Relaxed structures from a DFT study of these cases:
- tricarbonyl(2,3-dimethylbutadiene)ruthenium adsorbed on amorphous MoO3 with 4.1 OH per nm² (a model of molybdenum's native oxide)
- the reaction O-H* + Ru(dmbd)(CO)3 → O-Ru(CO)3(dmbd·H)* (Ru(dmbd)(CO)3 = tricarbonyl(2,3-dimethylbutadiene)ruthenium) on amorphous MoO3 with 4.1 OH per nm² (a model of molybdenum's native oxide)
- the reaction Ru(dmbd)(CO)3 → Ru(dmbd)(CO)2* + CO (Ru(dmbd)(CO)3 = tricarbonyl(2,3-dimethylbutadiene)ruthenium) on amorphous MoO3 with 4.1 OH per nm² (a model of molybdenum's native oxide)
- the reaction Ru(dmbd)(CO)3 → C9H9O3Ru* + H* (by C-H scission; Ru(dmbd)(CO)3 = tricarbonyl(2,3-dimethylbutadiene)ruthenium) on amorphous MoO3 with 4.1 OH per nm² (a model of molybdenum's native oxide)

They can include metastable forms and reference structures, such as a clean host or a free molecule. Learned potentials proposed many of the starting structures, and made any amorphous part.

A slab (C9H16Mo24O78Ru), relaxed in r2SCAN+rVV10 with the first 43 atoms held:
128
Lattice="13 0 0 -6.5 11.2583 0 0 0 35" pbc="T T F"
O -2.15 4.494 6
O -0.95 9.185 7.228
O 8.567 1.091 7.396
Mo -2.117 4.834 7.626
O -1.539 6.527 7.747
O 6.435 5.624 7.984
O 9.152 5.327 8.115
O -0.499 4.086 8.322
O 10.257 3.019 8.43
O 5.812 8.746 8.506
O 2.169 2.164 8.592
O 3.189 4.625 8.637
Mo -1.074 8.255 8.609
O 0.763 7.199 8.722
Mo 8.962 1.84 8.828
O 2.924 8.847 8.979
O 7.749 3.328 9.081
Mo 7.602 5.463 9.164
O -2.623 8.65 9.317
O 4.824 2.537 9.488
Mo 2.947 3.269 9.6
O 0.022 9.267 9.84
O 9.829 0.616 9.915
O -0.38 1.605 9.936
O 7.693 7.056 9.885
Mo 1.635 8.255 9.87
Mo -0.29 3.282 9.985
O -5.095 9.765 10.029
O 7.378 1.193 10.089
Mo 6.277 8.704 10.109
O -2.503 11.09 10.23
Mo 6.331 2.698 10.397
O 1.331 3.843 10.587
O 6.424 4.612 10.554
O -1.199 6.78 10.633
O 5.244 7.024 10.683
O 5.21 9.742 10.908
Mo -3.538 9.984 10.949
O 9.081 5.018 10.977
O -1.529 3.874 11.064
O 2.178 7.141 11.236
O 3.85 4.557 11.278
O 2.118 9.838 11.312
O 3.009 2.057 11.44
Mo 9.014 0.251 11.63
O 9.085 2.463 11.748
Mo 4.933 5.739 11.879
O -2.621 8.665 12.036
O 6.003 2.432 12.053
Mo -1.449 7.289 12.239
Mo 9.678 4.052 12.289
O -4.123 10.878 12.337
O 7.118 8.211 12.353
O 10.332 0.195 12.649
O 0.21 7.743 12.757
O 7.577 0.505 12.913
O 0.815 1.935 13.047
O -2.175 5.888 13.025
Mo 2.773 1.701 13.129
O 6.066 5.061 13.098
O 3.921 6.667 13.097
Mo 2.007 6.985 13.205
O 4.531 0.821 13.48
O -1.837 3.226 13.531
O 8.64 4.442 13.637
O 1.443 5.475 13.7
O 3.212 3.14 13.873
Mo 6.245 1.145 13.986
Mo 7.128 8.297 14.087
Mo -0.532 2.252 14.249
O 6.554 2.764 14.641
O 2.153 8.019 14.577
O -4.196 8.674 14.64
H -3.219 6.132 14.691
O -1.512 8.322 14.651
O 5.966 9.421 14.81
O 2.274 0.712 14.913
O 11.827 0.742 14.857
O 6.976 6.678 14.858
Mo 6.652 4.744 14.961
H 2.963 9.239 15.117
O 6.315 0.119 15.358
O 3.437 10.037 15.499
O 0.17 3.074 15.575
O -3.131 6.363 15.638
O 5.294 4.834 15.91
Mo -2.675 8.375 15.891
H -1.633 10.809 15.884
H 0.788 5.467 15.997
H -0.358 6.794 16.024
O -2.447 10.349 16.212
O 8.024 4.554 16.303
Mo 4.977 10.506 16.338
O 10.329 3.042 16.52
H -0.645 4.13 16.46
H 0.199 8.737 16.519
Mo -4.332 11.238 16.532
C 0.022 5.963 16.604
O -6.103 11.134 16.727
Mo 9.776 4.672 16.812
O -1.02 4.986 16.793
H 10.611 1.534 17.051
O -4.28 9.303 17.214
O 10.812 0.6 17.372
O -1.918 7.835 17.389
C 0.849 8.763 17.384
H -5.157 8.938 17.388
O 5.224 9.259 17.445
H 1.392 9.692 17.505
O 2.665 1.109 17.667
C 0.686 6.362 17.901
H 3.511 7.382 17.852
C 1.43 7.584 17.908
H 2.006 4.679 18.143
O 9.678 4.973 18.462
C 2.76 7.678 18.592
C 1.182 5.167 18.676
H 0.383 4.433 18.778
H 2.993 8.699 18.893
Ru -0.537 7.995 18.962
C -1.413 9.685 19.348
H 2.872 7.013 19.444
O -1.903 10.685 19.571
H 1.528 5.425 19.675
C -1.627 6.839 20.088
C 0.583 8.233 20.421
O -2.176 6.201 20.85
O 1.237 8.394 21.346

A slab (C9H16Mo24O78Ru), relaxed in r2SCAN+rVV10 with the first 43 atoms held:
128
Lattice="13 0 0 -6.5 11.2583 0 0 0 35" pbc="T T F"
O -2.15 4.494 6
O -0.95 9.185 7.228
O 8.567 1.091 7.396
Mo -2.117 4.834 7.626
O -1.539 6.527 7.747
O 6.435 5.624 7.984
O 9.152 5.327 8.115
O -0.499 4.086 8.322
O 10.257 3.019 8.43
O 5.812 8.746 8.506
O 2.169 2.164 8.592
O 3.189 4.625 8.637
Mo -1.074 8.255 8.609
O 0.763 7.199 8.722
Mo 8.962 1.84 8.828
O 2.924 8.847 8.979
O 7.749 3.328 9.081
Mo 7.602 5.463 9.164
O -2.623 8.65 9.317
O 4.824 2.537 9.488
Mo 2.947 3.269 9.6
O 0.022 9.267 9.84
O 9.829 0.616 9.915
O -0.38 1.605 9.936
O 7.693 7.056 9.885
Mo 1.635 8.255 9.87
Mo -0.29 3.282 9.985
O -5.095 9.765 10.029
O 7.378 1.193 10.089
Mo 6.277 8.704 10.109
O -2.503 11.09 10.23
Mo 6.331 2.698 10.397
O 1.331 3.843 10.587
O 6.424 4.612 10.554
O -1.199 6.78 10.633
O 5.244 7.024 10.683
O 5.21 9.742 10.908
Mo -3.538 9.984 10.949
O 9.081 5.018 10.977
O -1.529 3.874 11.064
O 2.178 7.141 11.236
O 3.85 4.557 11.278
O 2.118 9.838 11.312
O 3.051 2.052 11.458
Mo 9.028 0.25 11.623
O 9.079 2.449 11.7
Mo 4.906 5.764 11.888
O -2.724 8.579 11.97
O 5.973 2.441 12.055
Mo 9.68 4.037 12.273
Mo -1.511 7.231 12.258
O 7.068 8.297 12.383
O -4.077 10.901 12.352
O 10.326 0.193 12.668
O 7.546 0.511 12.849
O 0.159 7.741 12.76
O -2.131 5.741 12.937
O 0.876 2.039 13.026
Mo 2.777 1.694 13.142
O 6.132 5.13 13.078
O 3.917 6.675 13.082
Mo 1.959 7.107 13.212
O 11.11 3.088 13.483
O 4.577 0.722 13.61
O 8.623 4.391 13.617
O 3.354 3.09 13.88
O 1.502 5.653 13.929
Mo 6.298 1.168 13.992
Mo 7.043 8.388 14.121
Mo -0.51 2.268 14.237
O -1.873 8.007 14.423
O 2.217 8.295 14.416
O 6.588 2.854 14.615
O -4.528 9.174 14.74
O 5.63 9.238 14.736
O 7.18 6.712 14.83
O 11.996 0.732 14.901
O 2.196 0.773 14.934
Mo 6.769 4.752 14.884
H -2.218 10.695 14.922
H 2.859 9.573 15.056
O 6.591 0.234 15.351
O 3.319 10.377 15.435
O 0.059 3.246 15.512
O 5.336 4.935 15.718
O -2.441 10.34 15.806
H -0.804 4.654 15.907
H 8.518 6.86 16.017
Mo -2.422 8.337 16.025
O -1.518 5.301 16.114
O 8.015 4.641 16.222
H 2.88 4.424 16.343
H 3.316 6.546 16.32
O -3.56 6.787 16.341
Mo 4.888 10.485 16.347
Mo -4.359 11.01 16.411
O 10.196 2.922 16.516
O -6.096 10.664 16.634
Mo 9.893 4.592 16.793
H 1.663 6.693 16.909
O -1.115 8.078 17.021
H 10.702 1.517 17.116
C 2.712 6.876 17.165
H 3.368 2.995 17.269
H 1.709 3.55 17.328
C 2.747 3.89 17.281
H 2.839 7.948 17.291
O -3.824 9.233 17.328
O 4.832 9.188 17.402
O 10.981 0.616 17.453
O 2.526 0.788 17.666
H -4.535 8.689 17.702
O 7.016 7.366 17.872
O 6.458 2.929 18.12
C 6.23 6.658 18.345
C 3.042 6.149 18.434
C 5.982 3.898 18.503
C 3.04 4.725 18.485
O 9.884 4.793 18.457
Ru 5.048 5.429 19.167
C 3.404 6.838 19.637
H 3.57 7.905 19.551
C 3.363 4.126 19.749
H 3.494 3.049 19.751
H 2.99 6.525 20.588
H 2.934 4.523 20.66
C 5.784 5.494 20.931
O 6.177 5.535 22.003

A slab (C9H16Mo24O78Ru), relaxed in r2SCAN+rVV10 with the first 43 atoms held:
128
Lattice="13 0 0 -6.5 11.2583 0 0 0 35" pbc="T T F"
O -2.15 4.494 6
O -0.95 9.185 7.228
O 8.567 1.091 7.396
Mo -2.117 4.834 7.626
O -1.539 6.527 7.747
O 6.435 5.624 7.984
O 9.152 5.327 8.115
O -0.499 4.086 8.322
O 10.257 3.019 8.43
O 5.812 8.746 8.506
O 2.169 2.164 8.592
O 3.189 4.625 8.637
Mo -1.074 8.255 8.609
O 0.763 7.199 8.722
Mo 8.962 1.84 8.828
O 2.924 8.847 8.979
O 7.749 3.328 9.081
Mo 7.602 5.463 9.164
O -2.623 8.65 9.317
O 4.824 2.537 9.488
Mo 2.947 3.269 9.6
O 0.022 9.267 9.84
O 9.829 0.616 9.915
O -0.38 1.605 9.936
O 7.693 7.056 9.885
Mo 1.635 8.255 9.87
Mo -0.29 3.282 9.985
O -5.095 9.765 10.029
O 7.378 1.193 10.089
Mo 6.277 8.704 10.109
O -2.503 11.09 10.23
Mo 6.331 2.698 10.397
O 1.331 3.843 10.587
O 6.424 4.612 10.554
O -1.199 6.78 10.633
O 5.244 7.024 10.683
O 5.21 9.742 10.908
Mo -3.538 9.984 10.949
O 9.081 5.018 10.977
O -1.529 3.874 11.064
O 2.178 7.141 11.236
O 3.85 4.557 11.278
O 2.118 9.838 11.312
O 3.048 2.055 11.465
Mo 9.011 0.254 11.62
O 9.067 2.456 11.701
Mo 4.912 5.76 11.886
O -2.711 8.588 11.976
O 5.963 2.438 12.052
Mo 9.684 4.037 12.269
Mo -1.504 7.237 12.257
O 7.143 8.272 12.338
O -4.082 10.896 12.351
O 10.317 0.211 12.656
O 0.163 7.742 12.772
O 7.527 0.51 12.851
O -2.128 5.751 12.939
O 0.846 1.996 12.997
Mo 2.761 1.693 13.144
O 6.15 5.145 13.073
O 3.906 6.652 13.084
Mo 1.941 7.024 13.207
O 11.105 3.08 13.485
O 4.547 0.744 13.634
O 8.638 4.405 13.617
O 1.447 5.516 13.764
O 3.286 3.104 13.892
Mo 6.283 1.168 14.001
Mo 7.083 8.375 14.073
Mo -0.523 2.232 14.22
O -1.883 8.036 14.453
O 2.171 8.087 14.536
O 6.615 2.851 14.604
O 5.638 9.219 14.614
O -4.513 9.176 14.732
O 7.232 6.717 14.825
O 11.946 0.706 14.89
O 2.133 0.778 14.938
Mo 6.794 4.746 14.877
H 2.807 9.446 15.007
H -2.248 10.754 14.995
O 3.275 10.288 15.289
O 6.573 0.222 15.353
O 0.074 3.207 15.486
O 5.363 4.978 15.694
H -0.818 4.65 15.844
H 8.535 6.835 15.903
O -2.496 10.377 15.864
O -1.544 5.286 16.038
Mo -2.467 8.363 16.04
O 8.048 4.609 16.225
Mo 4.826 10.385 16.237
H 1.934 4.673 16.29
H 3.006 6.146 16.26
O -3.594 6.818 16.365
Mo -4.441 11.021 16.414
O 10.232 2.9 16.613
O 6.834 10.591 16.58
O 4.6 2.329 16.787
Mo 9.909 4.577 16.805
C 2.419 5.458 16.856
H 10.665 1.393 17.122
O -1.185 8.091 17.072
O 4.774 9.023 17.209
O 10.883 0.459 17.403
O -3.877 9.263 17.361
C 4.151 3.109 17.5
H 1.138 3.356 17.551
O 2.321 0.817 17.685
H 2.719 7.909 17.782
H -4.559 8.724 17.778
C 1.839 5.983 18.05
H 0.98 7.923 18.069
C 1.921 7.446 18.359
O 9.946 4.863 18.46
O 5.86 6.271 18.503
C 1.316 3.661 18.573
Ru 3.391 4.468 18.592
C 4.926 5.61 18.571
C 1.252 5.037 18.952
H 1.024 2.93 19.317
H 2.091 7.651 19.415
H -0.395 5.74 20.088
C 3.785 3.727 20.312
C 0.646 5.447 20.259
H 1.157 6.288 20.724
H 0.638 4.61 20.958
O 3.991 3.254 21.335

A slab (C9H16Mo24O78Ru), relaxed in r2SCAN+rVV10 with the first 43 atoms held:
128
Lattice="13 0 0 -6.5 11.2583 0 0 0 35" pbc="T T F"
O -2.151 4.494 6
O -0.95 9.185 7.228
O 8.567 1.091 7.396
Mo -2.117 4.834 7.626
O -1.539 6.527 7.747
O 6.435 5.624 7.984
O 9.152 5.327 8.115
O -0.499 4.087 8.322
O 10.257 3.019 8.429
O 5.813 8.746 8.506
O 2.169 2.164 8.592
O 3.189 4.625 8.637
Mo -1.074 8.255 8.609
O 0.763 7.199 8.722
Mo 8.963 1.84 8.828
O 2.924 8.847 8.979
O 7.749 3.328 9.081
Mo 7.602 5.463 9.164
O -2.623 8.65 9.317
O 4.824 2.537 9.488
Mo 2.947 3.269 9.6
O 0.022 9.267 9.84
O 9.829 0.616 9.915
O -0.38 1.605 9.936
O 7.693 7.056 9.885
Mo 1.635 8.255 9.87
Mo -0.291 3.282 9.985
O -5.095 9.765 10.029
O 7.378 1.193 10.089
Mo 6.277 8.704 10.109
O -2.503 11.09 10.23
Mo 6.331 2.698 10.397
O 1.331 3.843 10.587
O 6.424 4.612 10.554
O -1.199 6.78 10.633
O 5.244 7.024 10.683
O 5.21 9.742 10.908
Mo -3.538 9.984 10.949
O 9.081 5.018 10.977
O -1.529 3.874 11.064
O 2.178 7.141 11.236
O 3.85 4.557 11.278
O 2.118 9.838 11.312
O 3.037 2.057 11.438
Mo 9.025 0.25 11.632
O 9.071 2.466 11.737
Mo 4.92 5.75 11.885
O -2.688 8.605 12.003
O 5.995 2.418 12.05
Mo -1.454 7.281 12.244
Mo 9.687 4.046 12.284
O -4.112 10.88 12.343
O 7.149 8.252 12.401
O 10.343 0.197 12.655
O 0.181 7.834 12.713
O 7.592 0.504 12.913
O 0.855 1.966 13.012
O -2.057 5.802 13.032
Mo 2.799 1.698 13.124
O 6.096 5.12 13.09
O 3.909 6.676 13.107
Mo 2.041 7.188 13.204
O 4.531 0.791 13.495
O 11.159 3.12 13.47
O 8.693 4.432 13.672
O 3.242 3.136 13.872
Mo 6.252 1.134 13.976
O 1.428 5.848 14.036
Mo 7.098 8.339 14.131
Mo -0.474 2.284 14.23
O 2.271 8.506 14.272
O -1.759 8.132 14.48
O 6.529 2.763 14.614
H -1.654 5.568 14.734
O -4.31 8.891 14.825
O 5.793 9.334 14.754
O 2.245 0.735 14.949
O 12.046 0.767 14.938
Mo 6.634 4.724 14.94
O 7.04 6.683 14.894
H 2.979 9.685 14.924
O 6.331 0.109 15.355
O 0.169 3.314 15.447
O 3.434 10.425 15.43
H -0.758 4.579 15.61
O -1.487 5.272 15.664
H 8.494 6.675 15.747
O 5.267 4.831 15.868
Mo -2.669 8.397 15.891
H -1.536 10.827 15.869
O -3.592 6.649 16.114
O -2.389 10.37 16.136
O 7.991 4.436 16.34
O 10.376 2.944 16.355
Mo 4.979 10.541 16.375
H 2.588 5.603 16.521
H 0.442 8.729 16.517
Mo -4.283 11.148 16.515
Mo 9.77 4.552 16.642
O -6.038 10.801 16.71
H 2.225 8.81 16.825
H 10.777 1.564 17.074
C 1.28 8.355 17.086
O -1.499 7.838 17.185
H 3.478 6.926 17.271
C 2.642 6.24 17.411
O 4.927 9.196 17.383
O -4.008 9.268 17.401
O 10.998 0.661 17.468
C 1.354 6.994 17.526
H -4.846 8.851 17.631
O 2.571 1.042 17.672
H 0.086 4.31 17.997
C 0.231 6.436 18.194
O 9.994 4.803 18.287
H 2.848 5.593 18.262
C -0.987 7.248 18.278
C 0.225 5.057 18.787
H -1.758 6.923 18.973
O 6.291 0.002 19.074
Ru 0.701 8.346 19.212
C 0.147 10.181 19.171
H 1.161 4.822 19.292
H -0.596 4.943 19.494
C 2.467 8.704 19.838
O 3.53 8.898 20.209
C 0.084 7.89 20.972
O -0.303 7.613 22.011

A slab (C9H16Mo24O78Ru), relaxed in r2SCAN+rVV10 with the first 43 atoms held:
128
Lattice="13 0 0 -6.5 11.2583 0 0 0 35" pbc="T T F"
O -2.151 4.494 6
O -0.95 9.185 7.228
O 8.567 1.091 7.396
Mo -2.117 4.834 7.626
O -1.539 6.527 7.747
O 6.435 5.624 7.984
O 9.152 5.327 8.115
O -0.499 4.087 8.322
O 10.257 3.019 8.429
O 5.813 8.746 8.506
O 2.169 2.164 8.592
O 3.189 4.625 8.637
Mo -1.074 8.255 8.609
O 0.763 7.199 8.722
Mo 8.963 1.84 8.828
O 2.924 8.847 8.979
O 7.749 3.328 9.081
Mo 7.602 5.463 9.164
O -2.623 8.65 9.317
O 4.824 2.537 9.488
Mo 2.947 3.269 9.6
O 0.022 9.267 9.84
O 9.829 0.616 9.915
O -0.38 1.605 9.936
O 7.693 7.056 9.885
Mo 1.635 8.255 9.87
Mo -0.291 3.282 9.985
O -5.095 9.765 10.029
O 7.378 1.193 10.089
Mo 6.277 8.704 10.109
O -2.503 11.09 10.23
Mo 6.331 2.698 10.397
O 1.331 3.843 10.587
O 6.424 4.612 10.554
O -1.199 6.78 10.633
O 5.244 7.024 10.683
O 5.21 9.742 10.908
Mo -3.538 9.984 10.949
O 9.081 5.018 10.977
O -1.529 3.874 11.064
O 2.178 7.141 11.236
O 3.85 4.557 11.278
O 2.118 9.838 11.312
O 3.043 2.053 11.44
Mo 9.023 0.25 11.628
O 9.071 2.464 11.737
Mo 4.912 5.757 11.887
O -2.711 8.583 11.98
O 5.996 2.431 12.052
Mo -1.47 7.27 12.25
Mo 9.686 4.047 12.285
O -4.102 10.883 12.345
O 7.118 8.25 12.408
O 10.331 0.195 12.662
O 0.175 7.824 12.717
O 7.569 0.493 12.891
O 0.861 1.983 13.001
O -2.056 5.773 13.011
Mo 2.798 1.702 13.127
O 6.106 5.119 13.075
O 3.905 6.672 13.1
Mo 2.014 7.185 13.206
O 4.549 0.797 13.511
O 11.154 3.108 13.467
O 8.685 4.43 13.671
O 3.261 3.139 13.863
Mo 6.263 1.13 13.984
O 1.436 5.829 14.033
Mo 7.109 8.347 14.139
Mo -0.475 2.276 14.222
O 2.272 8.483 14.29
O -1.821 8.077 14.423
O 6.562 2.759 14.625
H -1.634 5.586 14.797
O -4.335 8.951 14.785
O 5.785 9.322 14.756
O 2.246 0.753 14.93
O 12.048 0.753 14.917
Mo 6.638 4.725 14.926
O 7.072 6.694 14.907
H 2.981 9.668 14.967
O 6.397 0.124 15.361
O 0.155 3.295 15.455
O 3.442 10.413 15.454
H -0.753 4.558 15.642
O -1.477 5.255 15.712
O 5.235 4.843 15.795
H 8.519 6.665 15.794
Mo -2.643 8.383 15.892
H -1.51 10.84 15.938
O -3.562 6.613 16.136
O -2.374 10.378 16.095
O 10.338 2.937 16.318
O 7.962 4.446 16.342
Mo 4.999 10.533 16.379
Mo -4.259 11.136 16.486
Mo 9.756 4.539 16.649
H 2.603 5.549 16.582
H 0.526 8.713 16.58
O -6.017 10.799 16.684
H 2.308 8.753 16.914
H 10.796 1.553 17.075
O -1.441 7.891 17.194
C 1.348 8.321 17.16
H 3.509 6.835 17.375
O -4.003 9.25 17.361
O 4.961 9.196 17.396
O 11.034 0.663 17.471
C 2.653 6.168 17.485
C 1.384 6.955 17.591
H -4.841 8.836 17.601
O 2.599 1.019 17.652
H 0.024 4.298 18.032
C 0.231 6.422 18.228
O 9.978 4.744 18.297
H 2.826 5.502 18.328
C -0.951 7.285 18.308
C 0.182 5.044 18.819
H -1.749 6.954 18.969
O -0.269 11.176 19.095
C 0.133 10.113 19.222
H 1.107 4.78 19.33
Ru 0.739 8.3 19.279
H -0.644 4.954 19.523
C 2.514 8.658 19.916
O 3.578 8.86 20.279
C 0.104 7.828 21.024
O -0.298 7.538 22.055

A slab (C9H16Mo24O78Ru), relaxed in r2SCAN+rVV10 with the first 43 atoms held:
128
Lattice="13 0 0 -6.5 11.2583 0 0 0 35" pbc="T T F"
O -2.15 4.494 6
O -0.95 9.185 7.229
O 8.567 1.091 7.396
Mo -2.117 4.834 7.626
O -1.539 6.527 7.747
O 6.435 5.624 7.984
O 9.152 5.327 8.115
O -0.499 4.086 8.322
O 10.257 3.019 8.43
O 5.812 8.746 8.506
O 2.169 2.164 8.592
O 3.189 4.625 8.637
Mo -1.074 8.255 8.609
O 0.763 7.199 8.722
Mo 8.962 1.84 8.828
O 2.924 8.847 8.979
O 7.749 3.328 9.081
Mo 7.602 5.463 9.164
O -2.623 8.65 9.317
O 4.824 2.537 9.488
Mo 2.947 3.269 9.6
O 0.022 9.267 9.84
O 9.829 0.616 9.915
O -0.38 1.605 9.937
O 7.693 7.056 9.885
Mo 1.635 8.255 9.87
Mo -0.29 3.282 9.985
O -5.095 9.765 10.029
O 7.378 1.193 10.089
Mo 6.277 8.704 10.109
O -2.503 11.09 10.23
Mo 6.331 2.698 10.397
O 1.331 3.843 10.587
O 6.424 4.612 10.554
O -1.199 6.78 10.633
O 5.244 7.024 10.683
O 5.21 9.742 10.908
Mo -3.538 9.984 10.949
O 9.081 5.018 10.977
O -1.529 3.874 11.064
O 2.178 7.141 11.236
O 3.85 4.557 11.278
O 2.118 9.838 11.312
O 3.008 2.059 11.451
Mo 9.041 0.248 11.631
O 9.1 2.449 11.712
Mo 4.9 5.766 11.895
O -2.717 8.582 11.984
O 6 2.443 12.057
Mo 9.672 4.044 12.285
Mo -1.498 7.24 12.25
O -4.109 10.888 12.343
O 7.168 8.26 12.428
O 10.339 0.18 12.677
O 0.164 7.772 12.74
O 7.578 0.515 12.875
O -2.129 5.758 12.956
Mo 2.779 1.704 13.139
O 0.855 2.008 13.116
O 6.096 5.133 13.082
O 3.902 6.691 13.091
Mo 1.989 7.173 13.214
O 4.551 0.79 13.465
O 11.12 3.116 13.512
O 8.602 4.388 13.621
O 3.296 3.123 13.873
Mo 6.252 1.134 13.953
O 1.48 5.784 14.022
Mo 7.199 8.348 14.157
Mo -0.503 2.343 14.316
O 2.251 8.441 14.339
O -1.81 8.027 14.422
O 6.532 2.747 14.652
O -4.277 9.028 14.792
O 5.854 9.306 14.752
Mo 6.7 4.716 14.913
O 7.2 6.694 14.9
O 2.333 0.728 14.976
O 12.038 0.815 15.029
H 2.994 9.589 15.034
O 6.38 0.079 15.294
O 0.114 3.384 15.529
O 3.491 10.334 15.491
O 5.304 4.906 15.787
H 8.661 6.565 15.852
Mo -2.561 8.349 15.912
H -1.437 10.773 15.921
O -3.441 6.532 16.244
O -2.289 10.317 16.17
O 8.021 4.436 16.311
H -0.6 4.596 16.302
Mo 5.051 10.471 16.399
O 10.388 2.967 16.514
Mo -4.199 11.07 16.498
H 0.889 7.885 16.552
O -5.958 10.734 16.685
O -1.263 5.182 16.769
H -1.014 6.132 16.827
Mo 9.743 4.514 16.941
H 2.633 7.613 16.996
H 10.836 1.448 17.215
O -1.252 7.823 17.179
C 1.605 7.683 17.334
O 5.047 9.115 17.388
O -3.926 9.157 17.381
O 7.941 0.538 17.584
O 11.076 0.548 17.564
H -4.754 8.728 17.624
O 2.647 0.921 17.699
C 1.275 10.764 18.045
C 1.27 6.91 18.49
C -0.84 8.145 18.48
O 9.598 4.558 18.611
H 2.058 4.952 18.714
H 3.28 6.216 18.718
Ru 1.072 9.092 18.977
C 2.279 5.964 19.067
C 0.029 7.167 19.142
H -1.695 8.491 19.058
C 2.835 9.177 19.742
H -0.924 5.526 20.116
H 2.277 5.945 20.156
O 3.866 9.182 20.236
C -0.426 6.464 20.384
C 0.267 9.889 20.507
H -1.155 7.073 20.92
H 0.391 6.23 21.065
O -0.252 10.336 21.424

A slab (C8H16Mo24O77Ru), relaxed in r2SCAN+rVV10 with the first 43 atoms held:
126
Lattice="13 0 0 -6.5 11.2583 0 0 0 35" pbc="T T F"
O -2.151 4.494 6
O -0.95 9.185 7.228
O 8.567 1.091 7.396
Mo -2.117 4.834 7.626
O -1.539 6.527 7.747
O 6.435 5.624 7.984
O 9.152 5.327 8.115
O -0.499 4.087 8.322
O 10.257 3.019 8.429
O 5.813 8.746 8.506
O 2.169 2.164 8.592
O 3.189 4.625 8.637
Mo -1.074 8.255 8.609
O 0.763 7.199 8.722
Mo 8.963 1.84 8.828
O 2.924 8.847 8.979
O 7.749 3.328 9.081
Mo 7.602 5.463 9.164
O -2.623 8.65 9.317
O 4.824 2.537 9.488
Mo 2.947 3.269 9.6
O 0.022 9.267 9.84
O 9.829 0.616 9.915
O -0.38 1.605 9.936
O 7.693 7.056 9.885
Mo 1.635 8.255 9.87
Mo -0.291 3.282 9.985
O -5.095 9.765 10.029
O 7.378 1.193 10.089
Mo 6.277 8.704 10.109
O -2.503 11.09 10.23
Mo 6.331 2.698 10.397
O 1.331 3.843 10.587
O 6.424 4.612 10.554
O -1.199 6.78 10.633
O 5.244 7.024 10.683
O 5.21 9.742 10.908
Mo -3.538 9.984 10.949
O 9.081 5.018 10.977
O -1.529 3.874 11.064
O 2.178 7.141 11.236
O 3.85 4.557 11.278
O 2.118 9.838 11.312
O 3.044 2.048 11.444
Mo 9.031 0.253 11.629
O 9.089 2.448 11.689
Mo 4.91 5.761 11.89
O -2.727 8.578 11.97
O 5.964 2.444 12.053
Mo 9.692 4.034 12.262
Mo -1.513 7.235 12.257
O 7.095 8.275 12.397
O -4.083 10.895 12.352
O 10.327 0.198 12.679
O 7.549 0.536 12.835
O 0.157 7.748 12.759
O -2.137 5.75 12.942
O 0.846 1.995 13
Mo 2.765 1.693 13.125
O 6.085 5.124 13.134
O 3.91 6.686 13.068
Mo 1.96 7.117 13.197
O 11.101 3.081 13.497
O 4.534 0.743 13.624
O 8.607 4.385 13.603
O 3.296 3.108 13.862
O 1.504 5.659 13.912
Mo 6.287 1.147 13.998
Mo 7.074 8.387 14.135
Mo -0.515 2.246 14.234
O -1.871 8.049 14.425
O 2.221 8.301 14.409
O 6.616 2.81 14.633
O 5.657 9.274 14.723
Mo 6.908 4.703 14.845
O -4.494 9.163 14.781
O 2.147 0.787 14.931
O 7.179 6.74 14.875
H -2.251 10.772 14.924
O 11.985 0.734 14.951
H 2.85 9.56 15.044
O 6.589 0.182 15.334
O 3.316 10.351 15.45
O 0.098 3.248 15.469
H -0.754 4.705 15.8
O -2.459 10.409 15.812
H 2.425 4.224 15.894
H 8.572 6.866 15.932
O 5.561 4.819 15.967
O -1.47 5.346 16.02
Mo -2.427 8.4 16.018
H 2.118 6.522 16.125
O 8.176 4.616 16.196
Mo 4.897 10.42 16.336
O -3.553 6.865 16.383
Mo -4.369 11.067 16.427
O 10.36 2.936 16.657
O -6.083 10.644 16.662
Mo 10.007 4.61 16.811
C 2.635 4.099 16.948
O -1.123 8.142 17.026
H 10.797 1.453 17.194
C 2.386 6.609 17.172
H 3.193 7.335 17.279
O 4.864 9.078 17.346
H 2.35 3.143 17.366
O -3.779 9.331 17.392
O 11.005 0.521 17.491
O 2.463 0.911 17.651
C 5.189 2.426 17.739
Ru 4.769 4.279 17.699
C 2.718 5.265 17.736
H 1.516 7.012 17.701
H -4.46 8.797 17.813
O 5.444 1.327 17.926
O 10.023 4.935 18.46
C 6.285 4.736 18.739
C 3.282 5.143 19.053
H 2.957 2.987 19.258
H 3.851 7.211 19.361
C 3.608 3.821 19.49
O 7.121 5.013 19.473
C 3.521 6.339 19.924
H 4.136 3.731 20.432
H 2.588 6.606 20.431
H 4.26 6.115 20.693
